Relaxed structures: Pd7Al3

Biaxial strain was applied to Pd7Al3 in the (010) plane. Positive strain is tensile. The atoms and the rest of the lattice relaxed, so that the only stress is the imposed one.

Pd7Al3 (C2/m), relaxed in PBEsol:
{"group": "C2/m", "cell": {"a": 13.545, "b": 4.033, "c": 5.382, "beta": 104.99}, "sites": [["Al", "2c", 0, 0, 0.5], ["Al", "4i", 0.1922, 0, 0.1551], ["Pd", "2a", 0, 0, 0], ["Pd", "4i", 0.0843, 0.5, 0.3544], ["Pd", "4i", 0.1225, 0.5, 0.8793], ["Pd", "4i", 0.2071, 0, 0.6402]]}

Pd7Al3 (C2/m), relaxed in HSE06:
{"group": "C2/m", "cell": {"a": 13.598, "b": 4.044, "c": 5.434, "beta": 104.96}, "sites": [["Al", "2c", 0, 0, 0.5], ["Al", "4i", 0.1914, 0, 0.1606], ["Pd", "2a", 0, 0, 0], ["Pd", "4i", 0.082, 0.5, 0.3569], ["Pd", "4i", 0.1261, 0.5, 0.8862], ["Pd", "4i", 0.2073, 0, 0.6396]]}

Pd7Al3 (C2/m), -0.8% biaxial strain in the (010) plane, relaxed in r2SCAN:
{"group": "C2/m", "cell": {"a": 13.486, "b": 4.092, "c": 5.371, "beta": 104.79}, "sites": [["Al", "2c", 0, 0, 0.5], ["Al", "4i", 0.1926, 0, 0.1573], ["Pd", "2a", 0, 0, 0], ["Pd", "4i", 0.083, 0.5, 0.3581], ["Pd", "4i", 0.1243, 0.5, 0.8853], ["Pd", "4i", 0.2067, 0, 0.6404]]}

Pd7Al3 (C2/m), -0.8% biaxial strain in the (010) plane, relaxed in PBEsol:
{"group": "C2/m", "cell": {"a": 13.437, "b": 4.071, "c": 5.338, "beta": 104.99}, "sites": [["Al", "2c", 0, 0, 0.5], ["Al", "4i", 0.1927, 0, 0.1563], ["Pd", "2a", 0, 0, 0], ["Pd", "4i", 0.0842, 0.5, 0.3565], ["Pd", "4i", 0.1228, 0.5, 0.882], ["Pd", "4i", 0.2066, 0, 0.6414]]}

Pd7Al3 (C2/m), -0.8% biaxial strain in the (010) plane, relaxed in HSE06:
{"group": "C2/m", "cell": {"a": 13.488, "b": 4.079, "c": 5.391, "beta": 104.96}, "sites": [["Al", "2c", 0, 0, 0.5], ["Al", "4i", 0.192, 0, 0.1606], ["Pd", "2a", 0, 0, 0], ["Pd", "4i", 0.082, 0.5, 0.3581], ["Pd", "4i", 0.1262, 0.5, 0.8876], ["Pd", "4i", 0.2067, 0, 0.64]]}

Pd7Al3 (C2/m), -1.6% biaxial strain in the (010) plane, relaxed in r2SCAN:
{"group": "C2/m", "cell": {"a": 13.377, "b": 4.129, "c": 5.328, "beta": 104.79}, "sites": [["Al", "2c", 0, 0, 0.5], ["Al", "4i", 0.1931, 0, 0.1578], ["Pd", "2a", 0, 0, 0], ["Pd", "4i", 0.0831, 0.5, 0.3597], ["Pd", "4i", 0.1243, 0.5, 0.8871], ["Pd", "4i", 0.2062, 0, 0.6412]]}

Pd7Al3 (C2/m), -1.6% biaxial strain in the (010) plane, relaxed in PBEsol:
{"group": "C2/m", "cell": {"a": 13.328, "b": 4.108, "c": 5.295, "beta": 104.99}, "sites": [["Al", "2c", 0, 0, 0.5], ["Al", "4i", 0.1932, 0, 0.1572], ["Pd", "2a", 0, 0, 0], ["Pd", "4i", 0.0841, 0.5, 0.3585], ["Pd", "4i", 0.1229, 0.5, 0.8843], ["Pd", "4i", 0.2062, 0, 0.6426]]}

Pd7Al3 (C2/m), -1.6% biaxial strain in the (010) plane, relaxed in HSE06:
{"group": "C2/m", "cell": {"a": 13.379, "b": 4.117, "c": 5.348, "beta": 104.96}, "sites": [["Al", "2c", 0, 0, 0.5], ["Al", "4i", 0.1925, 0, 0.1608], ["Pd", "2a", 0, 0, 0], ["Pd", "4i", 0.0821, 0.5, 0.3594], ["Pd", "4i", 0.1261, 0.5, 0.8891], ["Pd", "4i", 0.2061, 0, 0.6406]]}

Pd7Al3 (C2/m), -2.4% biaxial strain in the (010) plane, relaxed in r2SCAN:
{"group": "C2/m", "cell": {"a": 13.268, "b": 4.167, "c": 5.285, "beta": 104.79}, "sites": [["Al", "2c", 0, 0, 0.5], ["Al", "4i", 0.1936, 0, 0.1584], ["Pd", "2a", 0, 0, 0], ["Pd", "4i", 0.0832, 0.5, 0.3615], ["Pd", "4i", 0.1243, 0.5, 0.8889], ["Pd", "4i", 0.2057, 0, 0.6421]]}

Pd7Al3 (C2/m), -2.4% biaxial strain in the (010) plane, relaxed in PBEsol:
{"group": "C2/m", "cell": {"a": 13.22, "b": 4.146, "c": 5.252, "beta": 104.99}, "sites": [["Al", "2c", 0, 0, 0.5], ["Al", "4i", 0.1937, 0, 0.158], ["Pd", "2a", 0, 0, 0], ["Pd", "4i", 0.0841, 0.5, 0.3605], ["Pd", "4i", 0.1229, 0.5, 0.8865], ["Pd", "4i", 0.2057, 0, 0.6436]]}

Pd7Al3 (C2/m), -2.4% biaxial strain in the (010) plane, relaxed in HSE06:
{"group": "C2/m", "cell": {"a": 13.27, "b": 4.153, "c": 5.304, "beta": 104.96}, "sites": [["Al", "2c", 0, 0, 0.5], ["Al", "4i", 0.193, 0, 0.161], ["Pd", "2a", 0, 0, 0], ["Pd", "4i", 0.0823, 0.5, 0.3607], ["Pd", "4i", 0.126, 0.5, 0.8904], ["Pd", "4i", 0.2055, 0, 0.6412]]}

Pd7Al3 (C2/m), -2.4% biaxial strain in the (010) plane, other dimensions held, relaxed in r2SCAN:
{"group": "C2/m", "cell": {"a": 13.268, "b": 4.054, "c": 5.285, "beta": 104.79}, "sites": [["Al", "2c", 0, 0, 0.5], ["Al", "4i", 0.1929, 0, 0.1562], ["Pd", "2a", 0, 0, 0], ["Pd", "4i", 0.0836, 0.5, 0.358], ["Pd", "4i", 0.1236, 0.5, 0.8842], ["Pd", "4i", 0.2063, 0, 0.6408]]}

Pd7Al3 (C2/m), -2.4% biaxial strain in the (010) plane, other dimensions held, relaxed in PBEsol:
{"group": "C2/m", "cell": {"a": 13.22, "b": 4.033, "c": 5.252, "beta": 104.99}, "sites": [["Al", "2c", 0, 0, 0.5], ["Al", "4i", 0.193, 0, 0.1554], ["Pd", "2a", 0, 0, 0], ["Pd", "4i", 0.0846, 0.5, 0.3566], ["Pd", "4i", 0.1223, 0.5, 0.8814], ["Pd", "4i", 0.2063, 0, 0.6417]]}

Pd7Al3 (C2/m), -2.4% biaxial strain in the (010) plane, other dimensions held, relaxed in HSE06:
{"group": "C2/m", "cell": {"a": 13.27, "b": 4.044, "c": 5.304, "beta": 104.96}, "sites": [["Al", "2c", 0, 0, 0.5], ["Al", "4i", 0.1923, 0, 0.1594], ["Pd", "2a", 0, 0, 0], ["Pd", "4i", 0.0827, 0.5, 0.358], ["Pd", "4i", 0.1253, 0.5, 0.8864], ["Pd", "4i", 0.2063, 0, 0.6406]]}
